Relaxed structures: Fm-3m ThN(100) on Cmcm TiSi2(010)

1 cell of ThN(100) on 1 of TiSi2(010), with [01-1] along [100]; the film is strained by −2.4% and −3.5% in the plane and +2.4% along its normal. The learned potential PET-MAD placed the film on the substrate, for up to three pairs of terminations. DFT then relaxed up to 6 Å on each side of the interface, with the rest of the substrate held and the rest of the film rigid, and the same atoms of each slab alone.

The interface (5 N, 8 Si, 5 Th and 4 Ti atoms), relaxed in r2SCAN+rVV10:
22
Lattice="3.5224 0 0 0 3.5634 0 0 0 38.4" pbc="T T F"
Si 3.518 0.892 7.2
Si 1.759 2.679 7.216
Ti 1.759 0.892 9.23
Si 3.52 2.674 9.717
Si 3.522 0.89 11.334
Ti 1.761 2.673 11.954
Si 1.76 0.892 13.916
Si 3.522 2.674 13.93
Ti 3.521 0.893 15.894
Si 1.759 2.675 16.52
Si 1.759 0.894 18.068
Ti 3.52 2.676 18.716
N 3.519 2.678 20.92
Th 1.757 0.895 20.977
N 1.758 0.898 23.569
Th 3.518 2.68 23.563
Th 1.758 0.898 26.159
N 3.519 2.679 26.159
Th 3.52 2.677 28.718
N 1.761 0.898 28.863
N 0 2.682 31.204
Th 1.76 0.895 31.305

The slab of Cmcm TiSi2(010) alone (8 Si and 4 Ti atoms), relaxed in r2SCAN+rVV10:
12
Lattice="3.5224 0 0 0 3.5634 0 0 0 25.6" pbc="T T F"
Si 3.518 0.892 7.162
Si 1.759 2.679 7.177
Ti 1.759 0.892 9.191
Si 3.52 2.674 9.678
Si 3.522 0.89 11.296
Ti 1.761 2.673 11.915
Si 1.761 0.891 13.883
Si 0 2.673 13.9
Ti 3.522 0.891 15.864
Si 1.761 2.672 16.571
Si 1.76 0.891 18.338
Ti 3.522 2.673 18.485

The strained slab of Fm-3m ThN(100) alone (5 N and 5 Th atoms), relaxed in r2SCAN+rVV10:
10
Lattice="3.5224 0 0 0 3.5634 0 0 0 24" pbc="T T F"
Th 1.753 0.909 6.837
N 3.514 2.691 6.827
N 1.753 0.909 9.338
Th 3.514 2.691 9.423
Th 1.753 0.909 12
N 3.515 2.691 12
Th 3.516 2.688 14.559
N 1.757 0.91 14.704
N 3.518 2.694 17.044
Th 1.756 0.907 17.145

The interface (5 N, 8 Si, 5 Th and 4 Ti atoms), relaxed in r2SCAN+rVV10:
22
Lattice="3.5224 0 0 0 3.5634 0 0 0 38.4" pbc="T T F"
Ti 3.519 0.891 6.95
Si 1.758 2.673 7.133
Si 1.76 0.889 8.861
Ti 0.001 2.67 9.53
Si 0 0.891 11.483
Si 1.761 2.673 11.491
Ti 1.761 0.891 13.47
Si 0 2.672 14.059
Si 0.001 0.891 15.659
Ti 1.762 2.672 16.225
Si 1.762 0.891 18.244
Si 0.001 2.673 18.266
Th 0.001 0.891 20.852
N 1.762 2.673 21.438
N 0.002 0.891 23.667
Th 1.763 2.672 23.764
Th 0.003 0.89 26.416
N 1.764 2.672 26.416
Th 1.765 2.669 28.975
N 0.006 0.891 29.12
N 1.768 2.675 31.461
Th 0.005 0.888 31.562

The interface (5 N, 8 Si, 5 Th and 4 Ti atoms), relaxed in r2SCAN+rVV10:
22
Lattice="3.5224 0 0 0 3.5634 0 0 0 38.4" pbc="T T F"
Si 1.762 0.889 6.644
Ti 0 2.671 7.234
Si 0.002 0.893 9.187
Si 1.763 2.675 9.209
Ti 1.761 0.891 11.204
Si 0 2.673 11.776
Si 0 0.891 13.352
Ti 1.761 2.672 13.926
Si 1.761 0.891 15.932
Si 0 2.672 15.946
Ti 0 0.89 17.871
Si 1.762 2.672 18.662
Th 0.001 2.664 21.319
N 1.762 0.883 21.792
N 0.001 2.664 23.924
Th 1.762 0.882 24.161
N 1.762 0.882 26.768
Th 0.001 2.664 26.768
Th 1.764 0.879 29.327
N 0.005 2.664 29.472
N 1.766 0.885 31.812
Th 0.004 2.661 31.913
